Relaxed crystal structures

TbS2 (P21/c), relaxed in r2SCAN:
{"group": "P2_1/c", "cell": {"a": 7.904, "b": 3.918, "c": 7.869, "beta": 90.18}, "sites": [["Tb", "4e", 0.2753, 0.2897, 0.1293], ["S", "4e", 0.6314, 0.2623, 0.1258], ["S", "4e", -0.0035, 0.3403, 0.3896]]}

TbScS3 (Cmcm), relaxed in r2SCAN:
{"group": "Cmcm", "cell": {"a": 3.728, "b": 12.122, "c": 9.187}, "sites": [["Tb", "4c", 0, 0.747, 0.25], ["Sc", "4a", 0, 0, 0], ["S", "4c", 0, 0.0854, 0.25], ["S", "8f", 0, 0.3588, 0.063]]}

TbLuS3 (Cmcm), relaxed in r2SCAN:
{"group": "Cmcm", "cell": {"a": 3.782, "b": 12.43, "c": 9.41}, "sites": [["Tb", "4c", 0, 0.7489, 0.25], ["Lu", "4a", 0, 0, 0], ["S", "4c", 0, 0.0933, 0.25], ["S", "8f", 0, 0.3564, 0.0679]]}

TbScSeS2 (Cmcm), relaxed in r2SCAN:
{"group": "Cmcm", "cell": {"a": 3.719, "b": 12.147, "c": 9.704}, "sites": [["Tb", "4c", 0, 0.7638, 0.25], ["Sc", "4a", 0, 0, 0], ["Se", "4c", 0, 0.0888, 0.25], ["S", "8f", 0, 0.3615, 0.0676]]}

TbInS3 (Cmcm), relaxed in r2SCAN:
{"group": "Cmcm", "cell": {"a": 3.803, "b": 12.44, "c": 9.026}, "sites": [["Tb", "4c", 0, 0.7493, 0.25], ["In", "4a", 0, 0, 0], ["S", "4c", 0, 0.0897, 0.25], ["S", "8f", 0, 0.3535, 0.0569]]}

TbS2 (Cc), relaxed in r2SCAN:
{"group": "Cc", "cell": {"a": 16.284, "b": 3.952, "c": 7.818, "beta": 103.84}, "sites": [["Tb", "4a", 0.1384, 0.033, 0.198], ["Tb", "4a", 0.8623, 0.03, 0.0603], ["S", "4a", 0.316, 0.0091, 0.2833], ["S", "4a", 0.6849, -0.007, 0.9675], ["S", "4a", 0.0005, 0.5876, 0.105], ["S", "4a", 0.0004, 0.0941, 0.3891]]}

Tb2SeS3 (Cc), relaxed in r2SCAN:
{"group": "Cc", "cell": {"a": 16.48, "b": 3.976, "c": 7.978, "beta": 103.95}, "sites": [["Tb", "4a", 0.141, 0.0343, 0.199], ["Tb", "4a", 0.859, 0.0317, 0.0585], ["S", "4a", 0.3153, 0.0071, 0.2835], ["S", "4a", 0.6849, -0.0044, 0.9682], ["S", "4a", 0.0002, 0.5959, 0.1131], ["Se", "4a", 0.0001, 0.0601, 0.3837]]}

Tb2MgS4 (Pbam), relaxed in r2SCAN:
{"group": "Pbam", "cell": {"a": 6.803, "b": 11.132, "c": 3.976}, "sites": [["Tb", "4h", 0.0908, 0.3243, 0.5], ["Mg", "2a", 0, 0, 0], ["S", "4h", 0.2486, 0.0488, 0.5], ["S", "4g", 0.3745, 0.2918, 0]]}

Tb2RuS4 (Pbam), relaxed in r2SCAN:
{"group": "Pbam", "cell": {"a": 6.538, "b": 11.125, "c": 3.858}, "sites": [["Tb", "4h", 0.1178, 0.3335, 0.5], ["Ru", "2a", 0, 0, 0], ["S", "4h", 0.2241, 0.0566, 0.5], ["S", "4g", 0.3947, 0.2942, 0]]}

TbSbS3 (Cmc21), relaxed in r2SCAN:
{"group": "Cmc2_1", "cell": {"a": 3.793, "b": 13.038, "c": 9.531}, "sites": [["Tb", "4a", 0, 0.764, 0.25], ["Sb", "4a", 0, 0.0276, 0.0348], ["S", "4a", 0, 0.1136, 0.2642], ["S", "4a", 0, 0.39, 0.1099], ["S", "4a", 0, 0.3206, 0.467]]}

TbS2 (P21/c), relaxed in PBEsol:
{"group": "P2_1/c", "cell": {"a": 7.838, "b": 3.853, "c": 7.732, "beta": 89.98}, "sites": [["Tb", "4e", 0.2742, 0.2825, 0.1282], ["S", "4e", 0.6316, 0.2582, 0.125], ["S", "4e", -0.0021, 0.3311, 0.3871]]}

TbS2 (P21/c), relaxed in r2SCAN:
{"group": "P2_1/c", "cell": {"a": 8.848, "b": 3.913, "c": 7.86, "beta": 116.47}, "sites": [["Tb", "4e", 0.2755, 0.2852, 0.2661], ["S", "4e", 0.6312, 0.2425, 0.441], ["S", "4e", -0.0034, 0.3393, 0.3878]]}
